Relaxed crystal structures

Rh2(TeO3)3 (P63/m), relaxed in r2SCAN:
{"group": "P6_3/m", "cell": {"a": 8.126, "c": 7.563}, "sites": [["Rh", "4f", "1/3", "2/3", 0.0679], ["Te", "6h", 0.7303, 0.6953, 0.25], ["O", "6h", 0.4552, 0.5689, 0.25], ["O", "12i", 0.7791, 0.5809, 0.0604]]}

Rh2Ge3O9 (C2/c), relaxed in r2SCAN:
{"group": "C2/c", "cell": {"a": 16.498, "b": 4.964, "c": 7.091, "beta": 107.88}, "sites": [["Ge", "4a", 0, 0, 0], ["Rh", "8f", 0.0714, 0.5065, 0.901], ["Ge", "8f", 0.2204, -0.0056, 0.5763], ["O", "4e", 0, 0.8215, 0.25], ["O", "8f", 0.0474, 0.3226, 0.1272], ["O", "8f", 0.1088, 0.8639, 0.0305], ["O", "8f", 0.179, 0.3171, 0.9238], ["O", "8f", 0.2258, 0.8221, 0.824]]}

Fe2Ti3O9 (C2/c), relaxed in r2SCAN:
{"group": "C2/c", "cell": {"a": 17.086, "b": 4.974, "c": 7.083, "beta": 106.33}, "sites": [["Ti", "4a", 0, 0, 0], ["Fe", "8f", 0.078, 0.5037, 0.8928], ["Ti", "8f", 0.215, -0.0059, 0.5778], ["O", "4e", 0, 0.8167, 0.25], ["O", "8f", 0.0468, 0.3361, 0.1239], ["O", "8f", 0.1078, 0.8515, 0.0194], ["O", "8f", 0.1776, 0.3271, 0.9282], ["O", "8f", 0.2258, 0.8264, 0.8204]]}

Fe2(TeO3)3 (P63/m), relaxed in r2SCAN:
{"group": "P6_3/m", "cell": {"a": 8.168, "c": 7.415}, "sites": [["Fe", "4f", "1/3", "2/3", 0.0499], ["Te", "6h", 0.7295, 0.7046, 0.25], ["O", "6h", 0.4647, 0.5868, 0.25], ["O", "12i", 0.7697, 0.5778, 0.0608]]}

Rh2(TeO3)3 (Pnma), relaxed in r2SCAN:
{"group": "Pnma", "cell": {"a": 7.607, "b": 17.84, "c": 5.465}, "sites": [["Rh", "8d", 0.2169, 0.0684, 0.2136], ["Te", "4c", 0.1552, 0.25, 0.289], ["Te", "8d", 0.1149, 0.623, 0.1918], ["O", "4c", 0.3679, 0.25, 0.473], ["O", "8d", 0.0409, 0.5704, 0.8956], ["O", "8d", 0.1572, 0.1201, 0.5291], ["O", "8d", 0.1852, 0.5339, 0.3746], ["O", "8d", 0.2303, 0.1729, 0.0635]]}

Mn2(TeO3)3 (P212121), relaxed in r2SCAN:
{"group": "P2_12_12_1", "cell": {"a": 5.405, "b": 8.025, "c": 17.322}, "sites": [["Mn", "4a", 0.0468, 0.2078, 0.0662], ["Mn", "4a", 0.0512, 0.2068, 0.432], ["Te", "4a", 0.0457, 0.6619, 0.2511], ["Te", "4a", 0.0681, 0.1132, 0.8751], ["Te", "4a", 0.078, 0.1171, 0.6239], ["O", "4a", 0.1, 0.6817, 0.9689], ["O", "4a", 0.1151, 0.939, 0.0748], ["O", "4a", 0.1225, 0.6907, 0.5321], ["O", "4a", 0.1523, 0.9718, 0.4303], ["O", "4a", 0.1857, 0.227, 0.328], ["O", "4a", 0.1898, 0.22, 0.1671], ["O", "4a", 0.2084, 0.873, 0.2551], ["O", "4a", 0.2122, 0.335, 0.6319], ["O", "4a", 0.2356, 0.3244, 0.8809]]}

Fe2(TeO3)3 (Pnma), relaxed in r2SCAN:
{"group": "Pnma", "cell": {"a": 7.908, "b": 17.798, "c": 5.268}, "sites": [["Fe", "8d", 0.1982, 0.0641, 0.2046], ["Te", "4c", 0.1619, 0.25, 0.277], ["Te", "8d", 0.1172, 0.6259, 0.1866], ["O", "4c", 0.3718, 0.25, 0.458], ["O", "8d", 0.0437, 0.5707, 0.8871], ["O", "8d", 0.1676, 0.1224, 0.5225], ["O", "8d", 0.1854, 0.5353, 0.3776], ["O", "8d", 0.2219, 0.1708, 0.0468]]}

Rh2Hf3O9 (C2/c), relaxed in r2SCAN:
{"group": "C2/c", "cell": {"a": 17.58, "b": 5.249, "c": 7.555, "beta": 107.13}, "sites": [["Hf", "4a", 0, 0, 0], ["Rh", "8f", 0.0672, 0.4989, 0.9003], ["Hf", "8f", 0.2185, 0.9979, 0.5783], ["O", "4e", 0, 0.8139, 0.25], ["O", "8f", 0.0476, 0.3482, 0.1366], ["O", "8f", 0.1073, 0.8369, 0.0193], ["O", "8f", 0.1745, 0.3313, 0.9306], ["O", "8f", 0.223, 0.8311, 0.8228]]}

Rh2(TeO3)3 (Pnma), relaxed in r2SCAN:
{"group": "Pnma", "cell": {"a": 9.368, "b": 7.69, "c": 11.017}, "sites": [["Rh", "8d", 0.2718, 0.0694, 0.0538], ["Te", "4c", 0.4713, 0.25, 0.8325], ["Te", "4c", 0.9512, 0.25, 0.0166], ["Te", "4c", 0.1074, 0.25, 0.3244], ["O", "4c", 0.2491, 0.25, 0.1891], ["O", "4c", 0.4305, 0.25, 0.0105], ["O", "4c", 0.1497, 0.25, 0.9602], ["O", "8d", 0.2892, 0.9298, 0.8989], ["O", "8d", 0.4071, 0.9396, 0.1624], ["O", "8d", 0.0975, 0.929, 0.0949]]}

Rh2(TeO3)3 (Cc), relaxed in r2SCAN:
{"group": "Cc", "cell": {"a": 18.111, "b": 5.38, "c": 7.443, "beta": 93.92}, "sites": [["Rh", "4a", 0.0674, 0.9718, 0.2223], ["Rh", "4a", 0.9345, 0.5134, 0.7877], ["Te", "4a", 0.1252, 0.5539, 0.9086], ["Te", "4a", 0.8795, 0.9836, 0.0786], ["Te", "4a", 0.2479, 0.0322, 0.18], ["O", "4a", 0.0676, 0.8457, 0.9658], ["O", "4a", 0.9326, 0.6674, 0.0405], ["O", "4a", 0.1197, 0.2878, 0.1687], ["O", "4a", 0.8917, 0.177, 0.8485], ["O", "4a", 0.0364, 0.3662, 0.828], ["O", "4a", 0.9673, 0.1576, 0.1722], ["O", "4a", 0.1694, 0.8087, 0.2406], ["O", "4a", 0.8312, 0.676, 0.7545], ["O", "4a", 0.2405, 0.1599, 0.4392]]}
